Relaxed structures from a DFT study of interstitial Na at the antiphase boundary on (110) in InAs (F-43m)

They can include metastable forms and reference structures, such as a clean host or a free molecule. Learned potentials proposed many of the starting structures, and made any amorphous part.

A guest at one site (As64In64Na, charge +1), relaxed in r2SCAN:
129
Lattice="8.6396 -6.1091 0 8.6396 6.1091 0 0 0 34.6394" pbc="T T T"
In 6.415 -2.782 0.99
In 10.863 -2.782 0.99
As 4.298 -1.226 0.972
As 8.639 -1.209 0.955
As 12.98 -1.226 0.972
In 6.482 3.334 1.047
In 10.796 3.334 1.047
As 8.639 4.856 0.971
In 8.639 -5.913 3.155
As 6.425 -4.33 3.242
As 10.853 -4.329 3.242
Na 8.639 -2.762 3.199
In 4.377 0.241 3.151
In 12.901 0.242 3.151
In 8.639 0.376 3.159
As 6.466 1.85 3.243
As 10.813 1.85 3.243
As 4.303 -1.203 5.344
As 12.975 -1.203 5.343
As 8.639 4.881 5.35
As 8.639 -1.168 5.387
In 6.48 3.367 5.43
In 10.798 3.368 5.43
In 6.426 -2.743 5.479
In 10.851 -2.741 5.479
In 8.64 -5.969 7.62
As 6.478 -4.396 7.573
As 10.801 -4.395 7.573
In 4.326 0.144 7.628
In 12.952 0.144 7.628
As 6.474 1.733 7.559
As 10.805 1.733 7.559
In 8.64 0.178 7.684
As 6.477 -3.253 9.742
As 10.802 -3.254 9.742
In 4.32 -1.676 9.705
In 8.639 -1.69 9.719
In 12.958 -1.676 9.705
As 6.478 2.862 9.736
As 10.8 2.862 9.736
In 8.639 4.434 9.703
In 2.159 1.208 11.881
In 6.479 1.213 11.875
In 10.8 1.212 11.875
In 15.119 1.208 11.88
As 4.321 -0.302 11.951
As 8.639 -0.301 11.956
As 12.958 -0.302 11.951
As 8.639 5.805 11.952
As 6.48 -3.338 14.017
As 10.799 -3.338 14.017
As 6.479 2.771 14.015
As 10.799 2.771 14.015
In 4.32 -1.819 14.111
In 8.639 -1.818 14.114
In 12.959 -1.819 14.11
In 8.639 4.29 14.111
As 4.319 -0.283 16.247
As 8.639 -0.282 16.249
As 12.959 -0.283 16.247
In 2.159 1.239 16.18
In 6.479 1.239 16.179
In 10.799 1.239 16.179
In 15.119 1.239 16.18
As 8.639 5.826 16.247
As 6.479 -3.338 18.331
As 10.799 -3.338 18.331
As 6.479 2.771 18.331
As 10.799 2.771 18.331
In 4.319 -1.816 18.405
In 8.639 -1.816 18.407
In 12.959 -1.816 18.405
In 8.639 4.293 18.406
In 2.159 1.235 20.473
In 6.479 1.235 20.474
In 10.799 1.235 20.474
In 15.119 1.235 20.473
As 4.319 -0.285 20.562
As 8.639 -0.285 20.563
As 12.959 -0.285 20.562
As 8.639 5.824 20.563
As 6.479 -3.358 22.625
As 10.799 -3.358 22.625
As 6.479 2.751 22.626
As 10.799 2.751 22.626
In 4.319 -1.846 22.708
In 8.639 -1.845 22.709
In 12.959 -1.846 22.708
In 8.639 4.263 22.709
As 4.319 -0.195 24.837
As 8.639 -0.194 24.837
As 12.959 -0.195 24.837
As 8.639 5.913 24.838
In 2.159 1.377 24.878
In 6.479 1.378 24.879
In 10.8 1.378 24.879
In 15.119 1.377 24.877
In 6.479 -2.906 26.949
In 10.799 -2.906 26.949
As 4.32 -1.332 27.008
As 8.639 -1.332 27.007
As 12.959 -1.332 27.008
In 6.478 3.202 26.953
In 10.8 3.203 26.953
As 8.639 4.775 27.009
In 8.639 -5.792 29.125
In 4.32 0.322 29.123
In 8.639 0.322 29.121
In 12.958 0.322 29.123
As 6.48 -4.277 29.213
As 10.798 -4.277 29.213
As 6.48 1.835 29.22
As 10.799 1.835 29.22
As 4.319 -1.24 31.281
As 8.639 -1.24 31.28
As 12.959 -1.24 31.281
As 8.639 4.871 31.289
In 6.478 -2.759 31.352
In 10.8 -2.76 31.352
In 6.48 3.35 31.365
In 10.799 3.349 31.365
In 8.639 -5.828 33.446
In 4.325 0.286 33.429
In 8.639 0.318 33.404
In 12.953 0.286 33.429
As 6.478 -4.307 33.498
As 10.801 -4.307 33.498
As 6.473 1.82 33.526
As 10.805 1.82 33.526

A guest at one site (As64In64Na, charge +1), relaxed in r2SCAN:
129
Lattice="8.6396 -6.1091 0 8.6396 6.1091 0 0 0 34.6394" pbc="T T T"
As 4.322 -1.234 1.015
As 8.64 -1.223 1.025
As 12.958 -1.234 1.015
In 6.491 -2.754 1.092
In 10.789 -2.754 1.093
In 6.441 3.305 1.111
In 10.839 3.305 1.112
As 8.64 4.784 1.162
In 8.64 -5.787 3.24
In 4.313 0.279 3.188
In 8.64 0.295 3.187
In 12.968 0.279 3.187
As 6.472 -4.283 3.251
As 10.807 -4.283 3.251
As 6.47 1.803 3.275
As 10.81 1.802 3.275
As 4.317 -1.225 5.337
As 8.64 -1.223 5.331
As 12.963 -1.225 5.337
In 6.479 -2.736 5.423
In 10.801 -2.736 5.422
In 6.478 3.368 5.431
In 10.802 3.368 5.43
As 8.64 4.881 5.355
As 6.481 -4.388 7.543
As 10.799 -4.388 7.543
As 6.481 1.716 7.547
As 10.799 1.717 7.547
In 8.64 -5.962 7.615
In 4.318 0.146 7.603
In 8.64 0.141 7.6
In 12.961 0.146 7.603
As 6.479 -3.252 9.716
As 10.801 -3.252 9.716
In 4.318 -1.68 9.676
In 8.64 -1.681 9.676
In 12.961 -1.68 9.676
As 6.48 2.855 9.718
As 10.799 2.855 9.718
In 8.64 4.427 9.683
In 2.161 1.207 11.847
In 6.48 1.205 11.848
In 10.8 1.205 11.848
In 15.119 1.207 11.847
As 4.32 -0.308 11.93
As 8.64 -0.308 11.93
As 12.96 -0.308 11.93
As 8.64 5.804 11.933
As 6.479 -3.343 13.995
As 10.8 -3.343 13.995
As 6.48 2.765 13.995
As 10.799 2.765 13.995
In 4.319 -1.823 14.083
In 8.64 -1.823 14.083
In 12.96 -1.823 14.083
In 8.64 4.286 14.084
As 4.32 -0.287 16.227
As 8.64 -0.288 16.228
As 12.96 -0.287 16.227
In 2.161 1.236 16.154
In 6.48 1.234 16.152
In 10.8 1.234 16.152
In 15.119 1.236 16.154
As 8.64 5.824 16.225
As 6.479 -3.341 18.315
As 10.801 -3.341 18.314
As 6.48 2.766 18.312
As 10.799 2.767 18.312
In 4.319 -1.819 18.38
In 8.64 -1.821 18.38
In 12.961 -1.819 18.38
In 8.64 4.289 18.373
In 6.481 1.229 20.448
In 10.798 1.229 20.448
As 4.319 -0.288 20.546
As 8.64 -0.291 20.546
As 12.96 -0.288 20.546
In 2.161 1.235 20.453
In 15.118 1.234 20.454
As 8.64 5.825 20.533
As 6.48 -3.361 22.617
As 10.799 -3.361 22.617
As 6.481 2.746 22.606
As 10.798 2.746 22.607
In 4.318 -1.852 22.683
In 12.961 -1.852 22.682
In 8.64 -1.845 22.691
In 8.64 4.261 22.664
As 4.314 -0.21 24.826
As 8.64 -0.191 24.827
As 12.966 -0.21 24.826
In 6.469 1.365 24.848
In 10.81 1.364 24.849
As 8.64 5.922 24.789
In 2.168 1.381 24.87
In 15.111 1.381 24.87
In 6.429 3.165 26.941
In 10.851 3.166 26.941
As 8.64 4.688 26.9
In 6.492 -2.902 26.952
In 10.788 -2.9 26.951
As 4.329 -1.32 27.014
As 8.64 -1.317 27.004
As 12.952 -1.32 27.014
In 8.64 -5.909 28.953
In 8.64 0.308 29.142
In 4.307 0.363 29.109
In 12.972 0.363 29.109
As 6.507 -4.246 29.243
As 10.772 -4.246 29.242
As 6.488 1.846 29.236
As 10.791 1.847 29.236
As 8.64 -1.246 31.313
As 4.2 -1.133 31.312
As 13.08 -1.133 31.312
As 8.64 4.915 31.321
Na 8.64 -4.296 31.358
In 6.3 -2.622 31.399
In 10.98 -2.622 31.399
In 6.518 3.338 31.404
In 10.762 3.338 31.404
As 6.514 -4.267 33.544
As 10.766 -4.267 33.544
In 4.3 0.33 33.528
In 8.64 0.276 33.495
In 12.98 0.331 33.527
As 6.485 1.819 33.557
As 10.795 1.82 33.557
In 8.64 -5.958 33.697

A guest at one site (As64In64Na, charge +1), relaxed in r2SCAN:
129
Lattice="8.6396 -6.1091 0 8.6396 6.1091 0 0 0 34.6394" pbc="T T T"
In 6.483 -2.77 1.031
In 10.8 -2.721 0.975
As 4.321 -1.25 0.958
As 8.628 -1.229 0.974
As 12.971 -1.228 0.974
In 6.476 3.339 1.031
In 10.8 3.338 1.039
As 8.639 4.859 0.958
In 8.593 -5.831 3.082
In 4.368 0.278 3.083
In 8.638 0.286 3.122
In 12.962 0.286 3.123
As 6.469 -4.282 3.216
As 10.8 -4.243 3.165
As 6.491 1.827 3.215
As 10.8 1.801 3.204
As 4.368 -1.266 5.31
As 8.626 -1.182 5.313
As 12.975 -1.183 5.313
As 8.592 4.843 5.31
In 6.54 -2.786 5.401
In 10.8 -2.649 5.392
Na 2.16 0.307 5.373
In 6.421 3.323 5.4
In 10.799 3.265 5.396
As 6.465 -4.381 7.555
As 10.8 -4.322 7.622
In 8.638 0.13 7.613
In 12.962 0.13 7.612
As 6.496 1.728 7.555
As 10.8 1.698 7.561
In 8.59 -5.98 7.651
In 4.37 0.13 7.651
As 6.482 -3.261 9.738
In 4.32 -1.696 9.719
In 8.624 -1.667 9.708
In 12.976 -1.666 9.709
As 6.478 2.848 9.738
As 10.8 2.846 9.729
In 8.641 4.412 9.719
As 10.8 -3.222 9.795
In 2.16 1.197 11.905
In 6.477 1.207 11.885
In 10.799 1.209 11.88
In 15.121 1.207 11.885
As 4.32 -0.311 11.958
As 8.638 -0.302 11.959
As 12.961 -0.302 11.959
As 8.639 5.798 11.958
As 6.481 -3.341 14.021
As 10.799 -3.338 14.029
As 6.477 2.769 14.021
As 10.799 2.767 14.019
In 4.319 -1.824 14.121
In 8.638 -1.819 14.12
In 12.96 -1.819 14.12
In 8.639 4.286 14.121
In 2.159 1.237 16.193
In 6.478 1.238 16.188
In 10.799 1.237 16.188
In 15.119 1.238 16.188
As 4.319 -0.285 16.253
As 8.638 -0.284 16.254
As 12.959 -0.284 16.254
As 8.639 5.824 16.254
As 6.479 -3.338 18.337
As 10.798 -3.337 18.34
As 6.478 2.771 18.337
As 10.798 2.771 18.337
In 4.319 -1.817 18.415
In 8.638 -1.816 18.415
In 12.959 -1.816 18.415
In 8.638 4.292 18.415
In 2.159 1.235 20.484
In 6.478 1.235 20.483
In 10.798 1.235 20.482
In 15.118 1.235 20.483
As 4.318 -0.285 20.569
As 8.638 -0.285 20.569
As 12.958 -0.285 20.569
As 8.638 5.824 20.569
As 6.479 -3.358 22.633
As 10.798 -3.357 22.634
As 6.478 2.751 22.633
As 10.798 2.751 22.633
In 4.319 -1.845 22.718
In 8.638 -1.845 22.718
In 12.958 -1.845 22.718
In 8.638 4.264 22.718
As 4.319 -0.194 24.843
As 8.638 -0.194 24.844
As 12.958 -0.194 24.844
As 8.638 5.915 24.843
In 2.159 1.378 24.888
In 6.478 1.379 24.888
In 10.798 1.379 24.888
In 15.118 1.379 24.888
In 6.479 -2.905 26.961
In 10.799 -2.904 26.959
As 4.319 -1.332 27.014
As 8.639 -1.331 27.015
As 12.959 -1.331 27.015
In 6.478 3.204 26.961
In 10.799 3.204 26.962
As 8.639 4.777 27.014
In 8.638 -5.788 29.131
In 4.32 0.321 29.131
In 8.639 0.322 29.133
In 12.959 0.322 29.133
As 6.479 -4.275 29.225
As 10.799 -4.276 29.221
As 6.479 1.834 29.224
As 10.799 1.834 29.225
As 4.319 -1.24 31.287
As 8.64 -1.236 31.291
As 12.958 -1.236 31.291
As 8.64 4.87 31.287
In 6.481 -2.757 31.369
In 10.799 -2.758 31.362
In 10.799 3.348 31.371
In 6.478 3.352 31.369
In 8.636 -5.818 33.435
In 4.324 0.291 33.434
In 8.638 0.296 33.439
In 12.961 0.296 33.439
As 6.481 -4.294 33.521
As 10.799 -4.3 33.512
As 6.478 1.816 33.521
As 10.799 1.815 33.526

A guest at one site (As64In64Na, charge +1), relaxed in r2SCAN:
129
Lattice="8.6396 -6.1091 0 8.6396 6.1091 0 0 0 34.6394" pbc="T T T"
As 4.329 -1.245 1.025
As 8.634 -1.229 1.007
As 12.965 -1.229 1.007
As 8.631 4.864 1.025
In 6.486 -2.771 1.102
In 10.8 -2.734 1.145
In 6.474 3.338 1.102
In 10.8 3.355 1.103
In 8.638 -5.814 3.176
In 4.322 0.295 3.176
In 8.639 0.299 3.169
In 12.961 0.299 3.169
As 6.482 -4.291 3.257
As 10.8 -4.293 3.27
As 6.478 1.818 3.257
As 10.8 1.819 3.25
As 4.319 -1.22 5.322
As 8.641 -1.217 5.317
As 12.959 -1.217 5.317
As 8.641 4.889 5.322
In 6.481 -2.73 5.414
In 10.8 -2.731 5.423
In 6.479 3.379 5.414
In 10.8 3.373 5.412
As 6.481 -4.385 7.532
As 10.8 -4.385 7.537
As 6.48 1.724 7.532
As 10.8 1.722 7.533
In 8.64 -5.96 7.586
In 4.32 0.15 7.586
In 8.639 0.15 7.584
In 12.961 0.15 7.583
As 6.481 -3.249 9.705
As 10.8 -3.248 9.708
In 4.321 -1.676 9.66
In 8.64 -1.675 9.659
In 12.961 -1.675 9.659
As 6.48 2.86 9.705
As 10.8 2.86 9.704
In 8.64 4.433 9.66
In 2.161 1.208 11.832
In 6.48 1.209 11.831
In 10.801 1.209 11.831
In 15.121 1.209 11.831
As 4.321 -0.305 11.917
As 8.64 -0.304 11.917
As 12.961 -0.304 11.917
As 8.641 5.804 11.917
As 6.481 -3.342 13.982
As 10.801 -3.34 13.98
As 6.48 2.767 13.983
As 10.801 2.767 13.983
In 4.321 -1.821 14.069
In 8.64 -1.82 14.068
In 12.961 -1.82 14.068
In 8.641 4.288 14.069
In 2.161 1.236 16.133
In 6.48 1.237 16.138
In 10.801 1.236 16.138
In 15.121 1.237 16.138
As 4.321 -0.286 16.216
As 8.64 -0.286 16.216
As 12.961 -0.285 16.216
As 8.641 5.823 16.216
As 6.481 -3.34 18.302
As 10.8 -3.338 18.293
As 6.481 2.769 18.302
As 10.8 2.766 18.302
In 4.32 -1.819 18.366
In 8.64 -1.817 18.368
In 12.961 -1.817 18.368
In 8.642 4.29 18.366
In 2.161 1.232 20.422
In 6.48 1.232 20.435
In 10.801 1.233 20.439
In 15.121 1.232 20.435
As 4.32 -0.288 20.535
As 8.64 -0.287 20.538
As 12.961 -0.287 20.538
As 8.641 5.821 20.535
As 6.485 -3.369 22.603
As 10.8 -3.345 22.574
As 6.476 2.741 22.603
As 10.8 2.753 22.597
In 4.327 -1.855 22.668
In 8.631 -1.838 22.684
In 12.97 -1.838 22.684
In 8.634 4.254 22.668
In 2.161 1.279 24.733
As 4.347 -0.222 24.824
As 8.649 -0.185 24.825
As 12.951 -0.185 24.825
As 8.613 5.887 24.824
In 6.487 1.388 24.864
In 10.8 1.401 24.854
In 15.114 1.388 24.863
In 10.8 -3.02 26.802
In 6.492 -2.876 26.925
In 6.468 3.233 26.925
As 4.314 -1.325 27.017
As 8.651 -1.3 27.013
As 12.949 -1.3 27.013
In 10.8 3.188 26.96
As 8.647 4.784 27.017
Na 10.8 -1.247 29.148
In 8.672 -5.799 29.152
As 6.602 -4.162 29.241
As 10.8 -4.235 29.239
In 4.288 0.31 29.152
In 8.454 0.455 29.152
In 13.146 0.455 29.152
As 10.8 1.814 29.233
As 6.358 1.947 29.241
As 4.313 -1.231 31.311
As 8.667 -1.208 31.307
As 12.933 -1.208 31.307
As 8.647 4.878 31.311
In 6.496 -2.717 31.449
In 10.8 3.333 31.401
In 6.464 3.392 31.449
In 10.8 -2.874 31.577
In 8.611 -5.847 33.504
In 4.348 0.262 33.504
In 8.653 0.307 33.496
In 12.946 0.307 33.496
As 6.478 -4.287 33.559
As 6.481 1.822 33.559
As 10.8 1.84 33.566
As 10.8 -4.362 33.678

A guest at one site (As64In64Na, charge +1), relaxed in r2SCAN:
129
Lattice="8.6396 -6.1091 0 8.6396 6.1091 0 0 0 34.6394" pbc="T T T"
As 4.312 -1.23 0.99
As 8.632 -1.233 0.99
As 12.951 -1.235 0.981
As 8.632 4.876 0.99
In 6.471 -2.754 1.054
In 10.791 -2.756 1.056
In 6.473 3.353 1.056
In 10.793 3.355 1.054
In 8.63 -5.805 3.124
In 4.312 0.303 3.127
In 8.632 0.304 3.124
In 12.952 0.304 3.111
As 6.471 -4.285 3.222
As 10.791 -4.286 3.226
As 6.472 1.823 3.226
As 10.792 1.824 3.223
As 4.313 -1.217 5.285
As 8.637 -1.205 5.291
As 12.953 -1.228 5.263
As 8.628 4.904 5.291
In 6.48 -2.719 5.356
In 10.784 -2.734 5.372
In 6.482 3.373 5.372
In 10.786 3.392 5.356
In 12.95 0.257 7.422
As 6.498 -4.351 7.512
As 10.799 -4.388 7.512
In 4.31 0.136 7.542
As 6.462 1.72 7.513
As 10.764 1.759 7.512
In 8.637 -5.961 7.552
In 8.626 0.148 7.551
In 12.952 -1.552 9.491
In 4.313 -1.651 9.648
In 8.646 -1.697 9.614
In 8.622 4.412 9.614
As 10.804 -3.274 9.701
As 6.467 -3.248 9.705
As 6.461 2.837 9.7
As 10.8 2.861 9.706
In 1.966 1.08 11.842
In 6.657 1.082 11.84
In 10.824 1.226 11.84
In 15.079 1.226 11.839
Na 4.312 2.783 11.836
As 8.753 -0.41 11.93
As 4.312 -0.278 11.921
As 12.952 -0.339 11.929
As 8.51 5.698 11.93
As 10.819 -3.365 13.995
As 6.465 -3.342 13.999
As 6.445 2.744 13.996
As 10.8 2.767 13.999
In 8.648 -1.856 14.137
In 4.313 -1.796 14.089
In 8.616 4.253 14.138
In 12.952 -1.699 14.267
As 8.631 -0.286 16.248
In 2.165 1.229 16.184
In 6.459 1.229 16.185
In 10.763 1.275 16.192
In 15.141 1.274 16.192
As 8.634 5.823 16.248
As 4.312 -0.303 16.254
As 12.952 -0.211 16.367
As 10.786 -3.344 18.335
As 6.478 2.766 18.335
As 6.481 -3.328 18.352
In 4.312 -1.818 18.429
In 8.638 -1.802 18.431
As 10.782 2.781 18.353
In 8.626 4.307 18.43
In 12.951 -1.84 18.473
In 2.151 1.237 20.496
In 6.473 1.238 20.496
In 10.79 1.241 20.503
In 15.113 1.241 20.503
As 4.312 -0.283 20.577
As 8.634 -0.281 20.585
As 12.952 -0.28 20.598
As 8.63 5.828 20.585
As 6.47 -3.353 22.65
As 10.792 -3.356 22.645
As 6.471 2.753 22.645
As 10.793 2.757 22.65
In 4.311 -1.836 22.74
In 8.632 -1.843 22.742
In 8.63 4.266 22.742
In 12.951 -1.842 22.751
As 4.312 -0.186 24.86
As 8.633 -0.188 24.86
As 12.952 -0.188 24.866
In 2.151 1.387 24.911
In 6.473 1.387 24.911
In 10.792 1.387 24.913
In 15.112 1.387 24.914
As 8.631 5.921 24.86
In 6.471 -2.897 26.987
In 10.79 -2.898 26.987
As 4.311 -1.324 27.032
As 8.631 -1.324 27.032
As 12.951 -1.325 27.036
In 6.472 3.211 26.987
In 10.791 3.212 26.987
As 8.631 4.786 27.032
In 8.631 -5.781 29.159
As 6.471 -4.268 29.245
As 10.791 -4.269 29.244
In 4.312 0.327 29.159
In 8.632 0.328 29.159
In 12.951 0.328 29.16
As 6.472 1.84 29.244
As 10.792 1.841 29.245
As 4.312 -1.231 31.31
As 8.632 -1.231 31.31
As 12.951 -1.233 31.309
As 8.631 4.878 31.31
In 6.472 -2.752 31.396
In 10.791 -2.753 31.396
In 6.472 3.356 31.396
In 10.791 3.358 31.396
In 8.631 -5.81 33.466
As 6.471 -4.287 33.543
As 10.791 -4.287 33.544
In 4.311 0.3 33.466
In 8.632 0.299 33.466
In 12.951 0.3 33.461
As 6.472 1.822 33.544
As 10.791 1.822 33.543

A guest at one site (As64In64Na, charge +1), relaxed in r2SCAN:
129
Lattice="8.6396 -6.1091 0 8.6396 6.1091 0 0 0 34.6394" pbc="T T T"
As 4.321 -1.243 1.007
As 8.64 -1.243 1.006
As 12.961 -1.243 1.006
As 8.641 4.866 1.007
In 6.481 -2.765 1.083
In 10.801 -2.765 1.084
In 6.481 3.344 1.083
In 10.801 3.344 1.088
In 8.64 -5.817 3.154
As 6.48 -4.296 3.239
As 10.8 -4.296 3.24
In 4.32 0.293 3.154
In 8.64 0.291 3.153
In 12.96 0.292 3.153
As 6.48 1.813 3.239
As 10.8 1.812 3.241
As 4.319 -1.223 5.305
As 8.638 -1.225 5.305
As 12.959 -1.224 5.305
As 8.639 4.886 5.305
In 6.478 -2.738 5.39
In 10.799 -2.738 5.391
In 6.479 3.372 5.39
In 10.799 3.372 5.39
As 6.478 -4.389 7.517
As 10.798 -4.388 7.518
As 6.478 1.721 7.517
As 10.798 1.719 7.514
In 8.638 -5.961 7.562
In 4.318 0.147 7.562
In 8.638 0.146 7.563
In 12.958 0.146 7.563
In 4.317 -1.678 9.636
In 8.636 -1.678 9.638
In 12.958 -1.678 9.638
In 8.637 4.431 9.636
As 6.477 -3.253 9.69
As 10.797 -3.251 9.69
As 6.478 2.856 9.69
As 10.797 2.857 9.684
In 2.157 1.208 11.81
In 6.477 1.202 11.808
In 10.796 1.202 11.798
In 15.115 1.202 11.808
As 4.315 -0.308 11.9
As 8.637 -0.312 11.905
As 12.956 -0.312 11.905
As 8.638 5.801 11.9
As 6.474 -3.346 13.964
As 10.796 -3.348 13.972
In 4.318 -1.824 14.047
As 6.478 2.763 13.964
As 10.796 2.764 13.951
In 8.634 4.285 14.047
In 8.635 -1.827 14.053
In 12.956 -1.827 14.053
In 2.156 1.226 16.12
In 6.482 1.243 16.119
In 10.796 1.205 16.076
In 15.11 1.243 16.119
As 4.326 -0.283 16.197
As 8.63 -0.299 16.215
As 12.962 -0.299 16.215
As 8.627 5.826 16.197
As 10.797 2.834 18.182
As 6.478 -3.351 18.301
As 10.797 -3.367 18.295
As 6.475 2.758 18.301
In 4.346 -1.79 18.358
In 8.65 -1.836 18.365
In 12.944 -1.836 18.365
In 8.608 4.319 18.358
In 10.798 1.345 20.283
In 6.493 1.188 20.412
In 15.101 1.188 20.412
In 2.158 1.248 20.46
As 4.31 -0.298 20.551
As 8.664 -0.32 20.554
As 12.931 -0.321 20.554
As 8.645 5.812 20.551
As 6.357 -3.476 22.619
As 10.799 -3.343 22.628
As 6.6 2.633 22.619
As 10.799 2.706 22.62
In 8.453 -1.984 22.708
In 13.144 -1.984 22.708
In 4.287 -1.839 22.71
Na 10.799 -0.282 22.713
In 8.671 4.271 22.71
As 4.313 -0.204 24.844
As 8.65 -0.229 24.848
As 12.948 -0.23 24.848
As 8.646 5.905 24.844
In 6.492 1.348 24.936
In 15.107 1.348 24.936
In 2.16 1.392 24.901
In 10.799 1.491 25.057
In 6.486 -2.916 26.998
In 10.8 -2.929 27.007
As 4.347 -1.307 27.038
As 8.649 -1.344 27.036
As 12.951 -1.344 27.036
In 6.475 3.193 26.998
As 8.614 4.802 27.038
In 10.8 3.3 27.126
In 8.635 -5.783 29.193
In 4.328 0.326 29.193
In 8.632 0.309 29.177
In 12.97 0.309 29.177
As 6.477 -4.27 29.258
As 10.801 -4.282 29.264
As 6.485 1.839 29.258
As 10.801 1.816 29.286
As 4.322 -1.241 31.327
As 8.641 -1.242 31.323
As 12.962 -1.242 31.323
As 8.642 4.868 31.327
In 6.481 -2.761 31.425
In 10.801 -2.762 31.423
In 6.483 3.348 31.425
In 10.801 3.348 31.438
In 8.642 -5.819 33.495
In 4.321 0.29 33.495
In 8.64 0.288 33.493
In 12.962 0.288 33.493
As 6.482 -4.297 33.559
As 10.801 -4.295 33.56
As 6.481 1.812 33.559
As 10.801 1.809 33.567

A guest at one site (As64In64Na, charge +1), relaxed in r2SCAN:
129
Lattice="8.6396 -6.1091 0 8.6396 6.1091 0 0 0 34.6394" pbc="T T T"
As 8.643 -1.228 1.007
As 12.961 -1.216 1.019
As 8.639 4.881 1.007
In 6.52 -2.797 1.104
In 10.812 -2.748 1.086
In 10.762 3.312 1.104
In 6.47 3.362 1.085
As 4.321 -1.318 1.155
In 8.648 -5.825 3.181
As 10.792 -4.277 3.244
In 4.321 0.329 3.234
In 8.633 0.284 3.181
In 12.961 0.302 3.18
As 6.489 1.832 3.244
As 6.491 -4.301 3.268
As 10.79 1.808 3.267
As 4.32 -1.222 5.347
As 8.637 -1.219 5.331
As 12.96 -1.218 5.323
As 8.644 4.89 5.331
In 6.483 -2.735 5.423
In 10.799 -2.73 5.415
In 6.482 3.379 5.415
In 10.798 3.374 5.423
As 6.479 -4.387 7.539
As 10.801 -4.383 7.535
As 6.479 1.726 7.535
As 10.801 1.722 7.539
In 8.642 -5.957 7.596
In 12.96 0.146 7.593
In 4.32 0.152 7.609
In 8.638 0.152 7.596
As 6.479 -3.25 9.711
As 10.798 -3.248 9.708
In 4.319 -1.677 9.676
In 8.638 -1.675 9.668
In 12.959 -1.676 9.669
As 6.48 2.861 9.708
As 10.799 2.859 9.711
In 8.64 4.434 9.668
In 2.159 1.211 11.839
In 6.48 1.211 11.839
In 10.799 1.209 11.84
In 15.119 1.209 11.84
As 4.319 -0.301 11.926
As 8.639 -0.304 11.923
As 12.959 -0.304 11.923
As 8.639 5.806 11.923
As 6.478 -3.34 13.988
As 10.798 -3.339 13.988
As 6.479 2.77 13.988
As 10.799 2.769 13.988
In 4.319 -1.82 14.076
In 8.638 -1.819 14.076
In 12.958 -1.82 14.076
In 8.639 4.29 14.076
In 2.157 1.239 16.146
In 6.479 1.239 16.146
In 10.798 1.238 16.145
In 15.118 1.238 16.145
As 4.318 -0.282 16.217
As 8.638 -0.284 16.22
As 12.958 -0.284 16.22
As 8.638 5.825 16.22
As 6.478 -3.339 18.305
As 10.796 -3.338 18.307
As 6.479 2.771 18.307
As 10.798 2.77 18.305
In 4.318 -1.817 18.366
In 8.637 -1.815 18.373
In 12.958 -1.817 18.372
In 8.639 4.294 18.373
In 2.157 1.239 20.446
In 6.479 1.238 20.446
In 10.799 1.233 20.441
In 15.116 1.233 20.441
As 4.318 -0.281 20.525
As 8.637 -0.284 20.539
As 12.958 -0.287 20.538
As 8.639 5.825 20.539
As 6.476 -3.359 22.599
As 10.799 -3.357 22.609
As 6.477 2.752 22.609
As 10.8 2.75 22.599
In 4.319 -1.843 22.657
In 8.636 -1.848 22.675
In 12.958 -1.839 22.684
In 8.64 4.261 22.675
As 4.319 -0.182 24.782
As 8.633 -0.206 24.818
As 12.959 -0.185 24.82
In 10.787 1.369 24.841
In 15.13 1.369 24.841
As 8.645 5.904 24.818
In 2.15 1.386 24.863
In 6.488 1.386 24.863
In 6.531 -2.938 26.934
In 10.811 -2.895 26.943
As 4.32 -1.416 26.892
In 6.469 3.214 26.943
In 10.748 3.171 26.934
As 8.648 -1.314 27.007
As 12.959 -1.312 26.997
As 8.631 4.795 27.007
In 4.32 0.206 28.946
In 8.653 -5.74 29.102
In 12.96 0.314 29.135
In 8.628 0.369 29.102
As 6.471 -4.256 29.229
As 10.828 -4.24 29.235
As 6.453 1.869 29.235
As 10.809 1.853 29.229
As 4.321 -1.188 31.314
As 12.96 -1.24 31.306
As 8.52 -1.127 31.305
As 8.761 4.982 31.305
In 6.443 -2.765 31.397
In 10.62 -2.615 31.392
Na 4.321 1.819 31.351
In 10.839 3.344 31.397
In 6.661 3.494 31.391
In 8.661 -5.771 33.52
As 6.476 -4.283 33.55
As 10.835 -4.26 33.537
In 8.62 0.338 33.52
In 12.961 0.282 33.488
As 6.447 1.849 33.537
As 10.806 1.826 33.55
In 4.321 0.157 33.69
